Relaxed structures from a DFT study of F on C's site next to N on C's site in SiC (P63mc)

They can include metastable forms and reference structures, such as a clean host or a free molecule. Learned potentials proposed many of the starting structures, and made any amorphous part.

A periodic cell (C198FNSi200), relaxed in r2SCAN:
400
Lattice="15.3894 0 0 -7.6947 13.3276 0 0 0 20.1543" pbc="T T T"
Si 3.076 0.007 0
Si 6.154 0.005 0.001
Si -1.538 2.666 -0.001
Si 1.538 2.671 -0.001
Si 4.614 2.67 -0.002
Si 10.775 2.664 -0.001
Si -3.074 5.332 -0.002
Si 0.003 5.335 0
Si -1.525 8 0.001
Si 1.56 7.997 0.011
Si 3.093 10.644 0.011
Si 0.001 10.665 0.003
Si 1.543 13.32 0.003
Si 4.616 13.323 -0.001
C 6.153 5.33 1.847
Si 6.177 7.163 1.785
C 7.804 8.011 1.758
C 3.067 0.012 1.89
C 6.141 0.019 1.891
C 9.218 0.014 1.893
C 1.539 2.686 1.89
C 4.609 2.699 1.892
C 7.687 2.684 1.89
C 10.77 2.665 1.889
C 13.847 2.666 1.889
C -3.079 5.333 1.888
C -0.005 5.342 1.889
C 9.235 5.329 1.882
C 3.097 5.414 1.883
C -4.607 7.998 1.882
C -1.554 8.004 1.891
C 1.47 8.027 1.894
C 6.09 10.598 1.88
C -3.094 10.672 1.888
C -0.031 10.683 1.892
C 3.027 10.69 1.898
C 9.217 10.662 1.882
C 4.604 13.323 1.89
C 7.678 13.317 1.888
Si -0.006 1.779 2.519
Si 3.074 1.794 2.519
Si 6.145 1.798 2.52
Si 9.224 1.79 2.522
Si 12.308 1.775 2.52
Si -1.54 4.444 2.519
Si 10.772 4.442 2.517
Si 1.547 4.482 2.518
Si 4.611 4.492 2.52
Si 7.69 4.467 2.524
Si -3.082 7.112 2.518
Si -0.024 7.117 2.525
Si 9.243 7.105 2.497
Si 3.04 7.257 2.534
Si 7.676 9.747 2.495
Si -4.63 9.775 2.514
Si -1.559 9.782 2.521
Si 1.493 9.798 2.525
Si -6.167 12.438 2.516
Si -3.09 12.449 2.519
Si 6.129 12.41 2.513
Si -0.019 12.456 2.523
Si 3.059 12.453 2.53
Si 4.487 9.748 2.59
F 5.604 8.163 2.942
C -0.004 1.777 4.414
C 3.075 1.786 4.415
C 6.147 1.787 4.417
C 9.222 1.789 4.418
C 12.307 1.776 4.416
C -1.541 4.445 4.415
C 10.767 4.444 4.414
C 1.541 4.455 4.414
C 4.63 4.478 4.421
C 7.674 4.47 4.423
C -3.091 7.11 4.415
C -0.001 7.114 4.421
C 3.106 7.124 4.44
C 9.196 7.106 4.406
C 7.656 9.724 4.406
C -4.633 9.771 4.411
C -1.554 9.778 4.417
C 1.521 9.783 4.424
C -6.171 12.427 4.412
C -3.089 12.443 4.415
C -0.013 12.447 4.419
C 3.064 12.444 4.425
C 6.144 12.428 4.411
C 4.577 9.769 4.479
N 6.17 7.06 4.829
Si 3.066 0 5.036
Si 6.144 0.007 5.04
Si 9.22 0.008 5.044
Si 1.535 2.672 5.035
Si 4.615 2.682 5.041
Si 7.682 2.678 5.044
Si 10.767 2.667 5.04
Si 13.846 2.667 5.038
Si -0.002 5.337 5.04
Si 3.077 5.343 5.043
Si 9.228 5.333 5.039
Si 12.307 5.333 5.038
Si -1.548 8.001 5.041
Si 10.752 7.997 5.037
Si 9.208 10.641 5.033
Si -3.094 10.664 5.038
Si -0.017 10.669 5.044
Si 6.137 10.653 5.043
Si 4.609 13.325 5.041
Si 7.684 13.323 5.033
Si 6.156 5.345 5.114
Si 1.542 8.008 5.052
Si 4.644 7.973 5.13
Si 7.662 7.96 5.095
Si 3.051 10.67 5.073
C 3.069 0 6.925
C 6.147 0.003 6.929
C 9.225 0.002 6.932
C 12.306 -0.001 6.93
C 1.534 2.669 6.926
C 4.611 2.666 6.932
C 7.688 2.665 6.934
C 10.768 2.666 6.929
C 13.846 2.666 6.927
C -0.003 5.333 6.929
C 3.076 5.334 6.936
C 9.229 5.331 6.931
C 12.308 5.332 6.928
C -1.545 7.999 6.929
C 1.533 8.002 6.94
C 10.766 7.997 6.928
C -3.088 10.663 6.927
C -0.011 10.666 6.933
C 6.149 10.658 6.935
C 9.223 10.658 6.926
C 7.687 13.326 6.924
C 6.151 5.299 6.987
C 4.602 8 6.991
C 7.707 8.002 6.972
C 3.06 10.667 6.954
Si 1.531 0.89 7.554
Si 4.607 0.889 7.557
Si 7.688 0.889 7.561
Si 10.767 0.889 7.56
Si 13.845 0.888 7.558
Si 6.15 3.538 7.588
Si -0.004 3.556 7.558
Si 3.073 3.555 7.562
Si 9.229 3.553 7.561
Si 12.308 3.554 7.558
Si -1.543 6.221 7.558
Si 1.535 6.222 7.564
Si 4.613 6.211 7.592
Si 7.692 6.214 7.584
Si 10.769 6.22 7.559
Si -3.084 8.885 7.557
Si -0.008 8.888 7.563
Si 3.065 8.891 7.588
Si 6.157 8.886 7.588
Si 9.236 8.888 7.577
Si 7.688 11.55 7.56
Si -4.627 11.551 7.554
Si -1.549 11.553 7.56
Si 1.526 11.556 7.571
Si 4.61 11.55 7.566
C 1.535 0.889 9.45
C 4.612 0.887 9.453
C 7.691 0.887 9.457
C 10.769 0.888 9.455
C 13.847 0.889 9.453
C 6.153 3.542 9.475
C -0.003 3.555 9.454
C 3.075 3.553 9.457
C 9.231 3.552 9.456
C 12.309 3.554 9.453
C -1.541 6.22 9.454
C 1.537 6.221 9.459
C 4.613 6.216 9.477
C 7.695 6.217 9.472
C 10.771 6.22 9.455
C -3.08 8.885 9.453
C -0.004 8.887 9.458
C 3.07 8.888 9.475
C 6.156 8.886 9.474
C 9.238 8.888 9.467
C -4.621 11.551 9.451
C -1.544 11.551 9.455
C 1.532 11.553 9.463
C 4.613 11.55 9.46
C 7.692 11.551 9.455
Si 3.074 0 10.074
Si 6.152 -0.001 10.078
Si 9.23 0 10.082
Si 12.308 0 10.079
Si 15.387 0.001 10.075
Si 1.536 2.665 10.076
Si 4.612 2.66 10.084
Si 7.694 2.66 10.085
Si 10.771 2.665 10.077
Si 13.848 2.665 10.076
Si -3.079 5.331 10.076
Si -0.003 5.332 10.078
Si 3.073 5.329 10.085
Si 6.155 5.324 10.088
Si 9.235 5.328 10.082
Si -4.615 7.997 10.081
Si -1.541 7.997 10.078
Si 1.533 7.997 10.086
Si 4.613 7.997 10.089
Si 7.697 7.997 10.086
Si -6.157 10.664 10.08
Si -3.082 10.663 10.076
Si -0.005 10.663 10.082
Si 3.072 10.665 10.086
Si 6.154 10.664 10.084
C 0 0.001 11.963
C 3.077 0 11.964
C 6.155 -0.001 11.967
C 9.234 -0.001 11.971
C 12.31 0 11.967
C -1.539 2.665 11.965
C 1.537 2.664 11.964
C 4.614 2.662 11.97
C 7.698 2.661 11.971
C 10.774 2.664 11.966
C -3.076 5.33 11.965
C -0.001 5.331 11.967
C 3.075 5.329 11.971
C 6.157 5.327 11.972
C 9.238 5.328 11.967
C -4.612 7.995 11.967
C -1.537 7.996 11.967
C 1.537 7.996 11.972
C 4.617 7.996 11.973
C 7.698 7.996 11.97
C -6.155 10.664 11.966
C -3.078 10.662 11.965
C -0.001 10.662 11.971
C 3.077 10.663 11.973
C 6.156 10.664 11.969
Si 0 1.777 12.595
Si 3.076 1.776 12.596
Si 6.156 1.775 12.598
Si 9.237 1.774 12.6
Si 12.312 1.776 12.597
Si -1.538 4.442 12.596
Si 1.536 4.44 12.595
Si 4.616 4.44 12.596
Si 7.699 4.439 12.595
Si 10.777 4.44 12.596
Si -3.073 7.106 12.595
Si 0.001 7.108 12.601
Si 3.077 7.107 12.598
Si 6.158 7.106 12.595
Si 9.239 7.106 12.593
Si -4.615 9.774 12.594
Si -1.539 9.773 12.598
Si 1.539 9.773 12.602
Si 4.617 9.775 12.598
Si 7.697 9.775 12.594
Si -6.156 12.442 12.594
Si -3.079 12.439 12.596
Si 0 12.439 12.6
Si 3.078 12.438 12.602
Si 6.156 12.443 12.594
C 0.001 1.777 14.491
C 3.077 1.776 14.49
C 6.158 1.776 14.492
C 9.24 1.772 14.493
C 12.315 1.776 14.492
C -1.535 4.441 14.492
C 1.536 4.439 14.487
C 4.618 4.44 14.487
C 7.703 4.437 14.486
C 10.78 4.439 14.49
C -3.068 7.105 14.488
C 0.007 7.108 14.498
C 3.08 7.107 14.49
C 6.162 7.106 14.485
C 9.244 7.105 14.483
C -4.613 9.774 14.488
C -1.536 9.773 14.494
C 1.542 9.773 14.498
C 4.62 9.774 14.489
C 7.699 9.776 14.484
C -6.154 12.443 14.487
C -3.077 12.44 14.492
C 0.002 12.438 14.495
C 3.081 12.435 14.499
C 6.158 12.445 14.485
Si 0.002 0.002 15.113
Si 3.079 0.001 15.114
Si 6.157 -0.001 15.116
Si 12.315 -0.001 15.116
Si -1.536 2.665 15.115
Si 1.539 2.665 15.114
Si 4.617 2.664 15.11
Si 7.701 2.661 15.11
Si 10.777 2.663 15.115
Si -3.072 5.33 15.113
Si 0.003 5.33 15.116
Si 3.074 5.327 15.103
Si 6.163 5.325 15.098
Si 9.242 5.328 15.106
Si -4.605 7.994 15.103
Si -1.532 7.996 15.116
Si 1.548 7.997 15.123
Si 4.622 7.995 15.105
Si 7.706 7.995 15.097
Si -6.152 10.667 15.104
Si -3.075 10.663 15.114
Si 0.003 10.661 15.119
Si 3.082 10.656 15.123
Si 6.159 10.669 15.101
Si 1.543 13.324 15.119
C 0.003 0.002 17.003
C 3.08 0.003 17.003
C 6.158 0 17.006
C 12.315 -0.001 17.005
C -1.536 2.665 17.005
C 1.54 2.666 17.004
C 4.617 2.664 16.998
C 7.704 2.658 16.997
C 10.778 2.663 17.004
C -3.071 5.33 17.003
C 0.004 5.331 17.005
C 3.072 5.325 16.982
C 6.167 5.319 16.979
C 9.245 5.327 16.993
C -4.597 7.994 16.987
C -1.527 7.997 17.005
C 1.556 7.998 17.018
C 4.633 7.99 16.987
C 7.717 7.996 16.977
C 3.086 10.649 17.018
C -6.15 10.672 16.988
C -3.073 10.664 17.003
C 0.005 10.662 17.007
C 6.16 10.674 16.979
C 1.544 13.321 17.008
Si 1.54 0.89 17.635
Si 4.618 0.89 17.635
Si 7.7 0.883 17.635
Si 10.776 0.886 17.636
Si 13.852 0.888 17.635
Si 6.163 3.541 17.613
Si 0.002 3.555 17.636
Si 3.079 3.556 17.631
Si 9.24 3.551 17.629
Si 12.316 3.553 17.634
Si -1.533 6.221 17.635
Si 1.544 6.219 17.634
Si 4.619 6.201 17.587
Si 7.704 6.216 17.602
Si 10.781 6.22 17.626
Si -3.065 8.887 17.63
Si 0.013 8.886 17.639
Si 6.177 8.897 17.584
Si 9.262 8.895 17.595
Si 1.547 11.543 17.641
Si 4.622 11.549 17.633
Si -4.612 11.555 17.631
Si -1.535 11.552 17.636
Si 7.697 11.551 17.627
Si 3.11 8.869 17.661
C 4.622 6.158 19.448
C 6.222 8.912 19.442
C 1.536 0.892 19.532
C 4.615 0.893 19.532
C 7.701 0.881 19.532
C 10.774 0.886 19.532
C 13.849 0.888 19.531
C 6.167 3.521 19.505
C 0 3.557 19.531
C 3.076 3.558 19.531
C 9.238 3.552 19.526
C 12.313 3.554 19.53
C -1.535 6.223 19.531
C 1.543 6.222 19.531
C 7.704 6.217 19.495
C 10.779 6.222 19.524
C -3.057 8.89 19.526
C 0.02 8.888 19.533
C 9.297 8.909 19.472
C 1.55 11.536 19.537
C 4.619 11.547 19.529
C -4.613 11.561 19.528
C -1.537 11.555 19.532
C 7.694 11.552 19.528
C 3.154 8.843 19.588
Si 7.777 8.031 20.04
Si 3.085 5.342 20.142
Si 6.157 5.286 20.076
Si 9.24 5.329 20.143
Si 4.784 7.896 20.134
Si -4.592 8.001 20.143
Si 6.152 10.649 20.138
Si -6.149 10.67 20.141
Si 15.387 -0.001 20.152
Si 7.704 2.657 20.152
Si -3.076 10.667 20.152

A periodic cell (C198FNSi200, charge -1, net moment 1 μB), relaxed in r2SCAN:
400
Lattice="15.3894 0 0 -7.6947 13.3276 0 0 0 20.1543" pbc="T T T"
Si 3.078 0.006 -0.001
Si 6.156 0.005 0
Si -1.539 2.666 0
Si 1.539 2.668 0
Si 4.613 2.671 -0.001
Si 7.696 2.667 0
Si 10.772 2.666 0
Si -3.077 5.334 -0.001
Si 0.004 5.335 0.002
Si -1.526 8 0.002
Si 1.561 8 0.012
Si 3.087 10.648 0.012
Si 0.004 10.664 0.002
Si 1.54 13.326 0.003
Si 4.617 13.323 0.002
Si 4.75 7.975 0.116
Si 6.152 7.165 1.817
C 7.807 8.012 1.771
C 3.072 0.006 1.889
C 6.148 0.011 1.89
C 9.218 0.023 1.892
C 12.304 0.001 1.891
C 15.382 0.002 1.886
C 1.529 2.664 1.89
C 4.612 2.681 1.892
C 7.686 2.686 1.892
C 10.769 2.669 1.89
C 13.846 2.666 1.889
C -0.007 5.333 1.89
C 3.062 5.325 1.885
C 6.147 5.322 1.865
C 9.231 5.33 1.885
C 12.308 5.332 1.889
C -4.602 7.996 1.884
C -1.547 7.998 1.891
C 1.495 8.01 1.893
C -6.157 10.664 1.881
C -3.084 10.667 1.887
C -0.018 10.674 1.891
C 3.021 10.714 1.891
C 6.153 10.658 1.881
Si -0.005 1.775 2.517
Si 3.073 1.786 2.517
Si 6.148 1.79 2.519
Si 9.222 1.793 2.52
Si 12.308 1.776 2.518
Si -1.541 4.444 2.518
Si 1.536 4.449 2.517
Si 10.769 4.444 2.517
Si 4.604 4.471 2.519
Si 7.682 4.467 2.526
Si -3.077 7.111 2.516
Si -0.006 7.113 2.521
Si 9.242 7.109 2.497
Si 3.083 7.16 2.483
Si -4.622 9.774 2.512
Si -1.548 9.776 2.517
Si 1.519 9.785 2.518
Si 4.545 9.764 2.457
Si 7.689 9.755 2.494
Si -6.164 12.437 2.513
Si -3.084 12.444 2.516
Si -0.009 12.449 2.519
Si 6.149 12.425 2.513
Si 3.059 12.457 2.526
F 5.654 8.205 2.974
C -0.004 1.774 4.415
C 3.075 1.781 4.416
C 6.15 1.782 4.417
C 9.223 1.788 4.418
C 12.306 1.777 4.416
C -1.542 4.444 4.416
C 1.538 4.444 4.416
C 10.767 4.444 4.415
C 4.629 4.468 4.423
C 7.676 4.466 4.427
C -3.087 7.108 4.416
C 0.004 7.109 4.418
C 3.112 7.109 4.422
C 9.2 7.104 4.409
C 7.663 9.724 4.406
C -4.629 9.77 4.411
C -1.549 9.774 4.415
C 1.527 9.776 4.418
C 4.578 9.769 4.427
C -6.169 12.426 4.412
C -3.086 12.439 4.414
C -0.008 12.443 4.417
C 3.066 12.446 4.422
C 6.147 12.433 4.412
N 6.174 7.051 4.83
Si 6.148 0.002 5.037
Si 9.224 0.005 5.04
Si 1.534 2.668 5.036
Si 4.616 2.677 5.04
Si 7.683 2.676 5.043
Si 10.768 2.667 5.038
Si 13.847 2.665 5.036
Si 0.001 5.334 5.037
Si 3.076 5.34 5.036
Si 9.228 5.332 5.039
Si 12.308 5.331 5.037
Si -1.541 7.997 5.037
Si 1.555 7.997 5.034
Si 10.754 7.995 5.035
Si 6.128 10.648 5.02
Si 9.209 10.639 5.031
Si -3.089 10.66 5.035
Si -0.008 10.662 5.037
Si 3.065 10.662 5.046
Si -4.627 13.324 5.034
Si 4.61 13.324 5.036
Si 7.684 13.321 5.033
Si 6.154 5.341 5.111
Si 4.644 7.978 5.094
Si 7.662 7.958 5.091
C 6.149 -0.001 6.929
C 9.227 0.001 6.931
C 1.535 2.664 6.928
C 4.612 2.662 6.933
C 7.689 2.663 6.935
C 10.769 2.665 6.929
C 13.847 2.665 6.928
C -0.002 5.331 6.929
C 3.076 5.33 6.933
C 9.229 5.33 6.933
C 12.308 5.33 6.928
C -1.542 7.996 6.928
C 1.537 7.998 6.931
C 10.768 7.995 6.928
C -3.085 10.661 6.926
C -0.007 10.663 6.929
C 3.065 10.665 6.94
C 6.148 10.656 6.924
C 9.225 10.657 6.925
C -4.624 13.325 6.925
C 4.612 13.326 6.929
C 7.689 13.325 6.925
C 6.151 5.296 6.987
C 4.603 8 6.973
C 7.708 8 6.971
Si 1.532 0.887 7.554
Si 4.609 0.885 7.556
Si 7.69 0.886 7.56
Si 10.768 0.887 7.558
Si 13.846 0.886 7.556
Si 6.15 3.536 7.588
Si -0.003 3.554 7.557
Si 3.074 3.553 7.56
Si 9.229 3.552 7.561
Si 12.308 3.553 7.557
Si -1.541 6.219 7.557
Si 1.538 6.221 7.559
Si 4.613 6.213 7.582
Si 7.691 6.213 7.581
Si 10.769 6.219 7.559
Si -3.081 8.883 7.555
Si -0.002 8.885 7.557
Si 3.068 8.889 7.575
Si 6.153 8.885 7.577
Si 9.236 8.886 7.575
Si -4.626 11.548 7.553
Si -1.545 11.549 7.557
Si 4.611 11.547 7.557
Si 7.686 11.546 7.553
Si 1.532 11.552 7.562
C 1.536 0.887 9.451
C 4.613 0.886 9.454
C 7.692 0.886 9.457
C 10.769 0.887 9.454
C 13.847 0.888 9.453
C 6.153 3.541 9.476
C -0.002 3.554 9.454
C 3.076 3.552 9.457
C 9.231 3.552 9.457
C 12.309 3.553 9.453
C -1.541 6.219 9.453
C 1.537 6.22 9.457
C 4.613 6.216 9.473
C 7.694 6.216 9.471
C 10.771 6.219 9.456
C -3.079 8.884 9.453
C -0.002 8.885 9.455
C 3.071 8.887 9.469
C 6.155 8.885 9.469
C 9.238 8.887 9.467
C -4.62 11.55 9.451
C -1.542 11.55 9.454
C 4.614 11.549 9.456
C 7.692 11.549 9.452
C 1.534 11.551 9.458
Si 12.309 -0.001 10.076
Si 15.387 -0.001 10.073
Si 1.536 2.664 10.076
Si 4.612 2.66 10.085
Si 7.694 2.66 10.085
Si 10.771 2.664 10.077
Si 13.848 2.665 10.076
Si -3.079 5.33 10.076
Si -0.002 5.331 10.077
Si 3.074 5.329 10.083
Si 6.154 5.325 10.087
Si 9.234 5.328 10.082
Si -4.615 7.996 10.08
Si -1.54 7.996 10.076
Si 1.535 7.997 10.082
Si 4.613 7.997 10.085
Si 7.696 7.997 10.084
Si -6.157 10.663 10.078
Si -3.081 10.661 10.074
Si -0.003 10.662 10.078
Si 3.074 10.663 10.082
Si 6.153 10.663 10.08
Si -4.62 13.326 10.074
Si -1.542 13.326 10.077
Si 1.536 13.326 10.08
C -0.001 0.001 11.962
C 3.077 0 11.964
C 6.155 -0.001 11.967
C 9.234 -0.001 11.969
C 12.31 0 11.966
C -1.54 2.665 11.965
C 1.537 2.665 11.965
C 4.614 2.663 11.971
C 7.697 2.662 11.972
C 10.773 2.664 11.966
C -3.077 5.33 11.965
C -0.001 5.331 11.966
C 3.075 5.33 11.97
C 6.156 5.329 11.972
C 9.236 5.329 11.968
C -4.613 7.996 11.967
C -1.537 7.996 11.966
C 1.538 7.996 11.97
C 4.616 7.997 11.971
C 7.696 7.996 11.97
C -6.156 10.664 11.966
C -3.078 10.662 11.964
C 0 10.662 11.968
C 3.077 10.663 11.97
C 6.155 10.664 11.967
Si -0.001 1.777 12.595
Si 3.075 1.776 12.598
Si 6.155 1.776 12.599
Si 9.236 1.775 12.6
Si 12.312 1.776 12.597
Si -1.538 4.442 12.597
Si 1.537 4.441 12.597
Si 4.615 4.441 12.599
Si 7.696 4.441 12.599
Si 10.775 4.441 12.597
Si -3.074 7.107 12.596
Si 0.001 7.108 12.6
Si 3.077 7.108 12.6
Si 6.156 7.108 12.599
Si 9.237 7.107 12.595
Si -4.616 9.774 12.594
Si -1.539 9.773 12.597
Si 1.539 9.773 12.602
Si 4.616 9.775 12.599
Si 7.695 9.775 12.595
Si -6.157 12.441 12.594
Si -3.079 12.439 12.596
Si 0 12.439 12.599
Si 3.078 12.438 12.602
Si 6.155 12.442 12.594
C 0 1.779 14.49
C 3.077 1.778 14.491
C 6.157 1.777 14.492
C 9.237 1.775 14.493
C 12.313 1.777 14.492
C -1.537 4.443 14.492
C 1.537 4.442 14.489
C 4.616 4.442 14.49
C 7.698 4.441 14.49
C 10.777 4.441 14.49
C -3.07 7.107 14.488
C 0.005 7.109 14.496
C 3.08 7.108 14.492
C 6.159 7.108 14.489
C 9.241 7.107 14.485
C -4.614 9.775 14.487
C -1.537 9.774 14.492
C 1.541 9.773 14.497
C 4.618 9.775 14.49
C 7.697 9.777 14.485
C -6.155 12.444 14.487
C -3.077 12.44 14.491
C 0.001 12.439 14.494
C 3.08 12.437 14.497
C 6.157 12.446 14.485
Si 0 0.003 15.113
Si 3.078 0.002 15.115
Si 6.157 0 15.117
Si 12.313 0 15.118
Si -1.538 2.666 15.116
Si 1.538 2.667 15.116
Si 4.616 2.666 15.114
Si 7.698 2.665 15.114
Si 10.775 2.665 15.117
Si -3.074 5.331 15.115
Si 0.002 5.332 15.118
Si 3.076 5.331 15.113
Si 6.157 5.331 15.111
Si 9.238 5.331 15.111
Si -4.608 7.995 15.107
Si -1.533 7.997 15.117
Si 1.546 7.998 15.126
Si 4.619 7.998 15.117
Si 7.701 7.997 15.104
Si -6.154 10.667 15.106
Si -3.076 10.663 15.115
Si 0.003 10.662 15.119
Si 3.081 10.658 15.127
Si 6.157 10.67 15.107
Si 1.541 13.326 15.12
C 0.002 0.005 17
C 3.08 0.004 17.002
C 6.158 0.002 17.005
C 12.313 0.001 17.005
C -1.537 2.667 17.004
C 1.539 2.667 17.003
C 4.616 2.666 16.999
C 7.699 2.664 17
C 10.775 2.666 17.005
C -3.074 5.332 17.003
C 0.002 5.332 17.005
C 3.074 5.33 16.992
C 6.158 5.329 16.992
C 9.24 5.33 16.996
C -4.601 7.996 16.989
C -1.529 7.998 17.004
C 1.552 7.999 17.015
C 4.628 7.997 16.995
C 7.711 7.999 16.982
C -6.15 10.672 16.988
C -3.073 10.665 17.002
C 0.004 10.663 17.006
C 3.083 10.654 17.017
C 6.159 10.676 16.982
C 1.542 13.326 17.006
Si 1.54 0.892 17.635
Si 4.618 0.892 17.636
Si 7.698 0.888 17.637
Si 10.775 0.888 17.638
Si 13.852 0.889 17.636
Si 0.002 3.556 17.637
Si 3.078 3.559 17.634
Si 6.158 3.551 17.623
Si 9.236 3.555 17.632
Si 12.314 3.555 17.636
Si -1.535 6.222 17.637
Si 1.543 6.221 17.64
Si 4.613 6.221 17.627
Si 7.698 6.221 17.613
Si 10.777 6.222 17.63
Si -3.067 8.887 17.632
Si 0.012 8.886 17.642
Si 6.17 8.899 17.609
Si 9.255 8.895 17.603
Si 1.545 11.547 17.642
Si 4.621 11.549 17.638
Si -4.613 11.555 17.631
Si -1.534 11.552 17.637
Si 7.697 11.554 17.629
Si 3.103 8.873 17.672
C 1.54 0.893 19.529
C 4.617 0.893 19.531
C 7.697 0.89 19.532
C 10.773 0.89 19.532
C 13.85 0.89 19.53
C 6.16 3.537 19.513
C -0.001 3.556 19.531
C 3.075 3.553 19.528
C 9.235 3.556 19.528
C 12.312 3.556 19.531
C -1.537 6.222 19.531
C 1.54 6.221 19.533
C 4.607 6.2 19.491
C 7.699 6.222 19.502
C 10.775 6.223 19.526
C -3.06 8.889 19.527
C 0.013 8.888 19.533
C 6.217 8.924 19.459
C 9.29 8.908 19.478
C 1.544 11.549 19.532
C -4.609 11.56 19.526
C -1.536 11.556 19.531
C 4.62 11.55 19.532
C 7.703 11.562 19.522
C 3.123 8.861 19.577
Si 6.14 5.315 20.095
Si 9.231 5.335 20.146
Si -4.598 8.003 20.145
Si 7.755 8.034 20.059
Si -6.148 10.671 20.141
Si 6.163 10.657 20.145
Si 0.002 0.002 20.151
Si 3.085 5.337 20.15
Si -3.074 10.667 20.152
